Relaxed crystal structures

PbBi6Te10 (R-3m), relaxed in HSE06+D3:
{"group": "R-3m", "cell": {"a": 4.341, "c": 101.139}, "sites": [["Pb", "3a", 0, 0, 0], ["Bi", "6c", 0, 0, 0.2356], ["Bi", "6c", 0, 0, 0.2944], ["Bi", "6c", 0, 0, 0.4705], ["Te", "6c", 0, 0, 0.0556], ["Te", "6c", 0, 0, 0.1174], ["Te", "6c", 0, 0, 0.1794], ["Te", "6c", 0, 0, 0.3525], ["Te", "6c", 0, 0, 0.4143]]}

BiInTe3 (R3m), relaxed in HSE06+D3:
{"group": "R3m", "cell": {"a": 4.25, "c": 29.471}, "sites": [["Bi", "3a", 0, 0, 0.4017], ["In", "3a", 0, 0, 0.6015], ["Te", "3a", 0, 0, -0.0023], ["Te", "3a", 0, 0, 0.7935], ["Te", "3a", 0, 0, 0.2181]]}

Bi3Te4I (R3m), relaxed in HSE06+D3:
{"group": "R3m", "cell": {"a": 4.302, "c": 50.484}, "sites": [["Bi", "3a", 0, 0, 0.3734], ["Bi", "3a", 0, 0, 0.4945], ["Bi", "3a", 0, 0, 0.6269], ["Te", "3a", 0, 0, 0.0006], ["Te", "3a", 0, 0, 0.7409], ["Te", "3a", 0, 0, 0.1274], ["Te", "3a", 0, 0, 0.2598], ["I", "3a", 0, 0, 0.8687]]}

Bi3TeI7 (P3m1), relaxed in HSE06+D3:
{"group": "P3m1", "cell": {"a": 8.567, "c": 6.73}, "sites": [["Bi", "3d", 0.5051, 0.4949, 0], ["Te", "1c", "2/3", "1/3", 0.2672], ["I", "3d", 0.1618, 0.8382, 0.2542], ["I", "3d", 0.8359, 0.1641, 0.7272], ["I", "1b", "1/3", "2/3", 0.7088]]}

Bi3TeBr7 (P3m1), relaxed in HSE06+D3:
{"group": "P3m1", "cell": {"a": 8.233, "c": 6.329}, "sites": [["Bi", "3d", 0.5027, 0.4973, 0], ["Te", "1c", "2/3", "1/3", 0.2921], ["Br", "3d", 0.1669, 0.8331, 0.2491], ["Br", "3d", 0.835, 0.165, 0.7432], ["Br", "1b", "1/3", "2/3", 0.7086]]}

Bi3TeCl7 (P3m1), relaxed in HSE06+D3:
{"group": "P3m1", "cell": {"a": 8.082, "c": 6.097}, "sites": [["Bi", "3d", 0.5015, 0.4985, 0], ["Te", "1c", "2/3", "1/3", 0.308], ["Cl", "3d", 0.1745, 0.8255, 0.2406], ["Cl", "3d", 0.8317, 0.1683, 0.7607], ["Cl", "1b", "1/3", "2/3", 0.7178]]}

Bi3TeBr7 (R3m), relaxed in HSE06+D3:
{"group": "R3m", "cell": {"a": 8.26, "c": 19.012}, "sites": [["Bi", "9b", 0.5027, 0.4973, 0], ["Te", "3a", "2/3", "1/3", 0.0974], ["Br", "9b", 0.1684, 0.8316, 0.0827], ["Br", "9b", 0.8315, 0.1685, 0.9143], ["Br", "3a", "1/3", "2/3", 0.9023]]}

Bi3Te2Cl5 (P3), relaxed in r2SCAN+rVV10:
{"group": "P3", "cell": {"a": 11.046, "c": 6.354}, "sites": [["Bi", "3d", 0.278, 0.8577, 0], ["Bi", "3d", 0.7156, 0.1379, -0.0108], ["Te", "1c", "2/3", "1/3", 0.2604], ["Te", "3d", 0.3734, 0.4649, 0.2805], ["Cl", "3d", 0.2585, 0.0469, 0.2353], ["Cl", "3d", 0.7607, 0.9365, 0.7556], ["Cl", "3d", 0.5959, 0.4994, 0.7313], ["Cl", "1b", "1/3", "2/3", 0.753]]}

Bi3TeBr7 (P3), relaxed in HSE06+D3:
{"group": "P3", "cell": {"a": 7.184, "c": 25.141}, "sites": [["Bi", "1a", 0, 0, -0.0017], ["Bi", "1b", "1/3", "2/3", -0.0004], ["Bi", "1c", "2/3", "1/3", 0], ["Te", "3d", 0.3295, -0.0013, 0.0701], ["Br", "3d", 0.6638, 0.0022, 0.9254], ["Bi", "1b", "1/3", "2/3", 0.2529], ["Bi", "1c", "2/3", "1/3", 0.2533], ["Br", "3d", 0.6654, 0.0024, 0.1894], ["Br", "3d", 0.3423, -0.0025, 0.3171], ["Bi", "1a", 0, 0, 0.4997], ["Bi", "1c", "2/3", "1/3", 0.4991], ["Br", "3d", 0.6777, 0.0058, 0.4348], ["Br", "3d", 0.3384, 0.0104, 0.563], ["Bi", "1a", 0, 0, 0.7458], ["Bi", "1b", "1/3", "2/3", 0.7461], ["Br", "3d", 0.664, -0.0114, 0.6811], ["Br", "3d", 0.3266, -0.0043, 0.8092]]}

Bi3TeBr7 (P-3m1), relaxed in HSE06+D3:
{"group": "P-3m1", "cell": {"a": 8.239, "c": 12.647}, "sites": [["Bi", "6i", 0.5035, 0.4965, 0.2497], ["Te", "2d", "2/3", "1/3", 0.3971], ["Br", "6i", 0.166, 0.834, 0.3748], ["Br", "6i", 0.8336, 0.1664, 0.1217], ["Br", "2d", "1/3", "2/3", 0.1057]]}
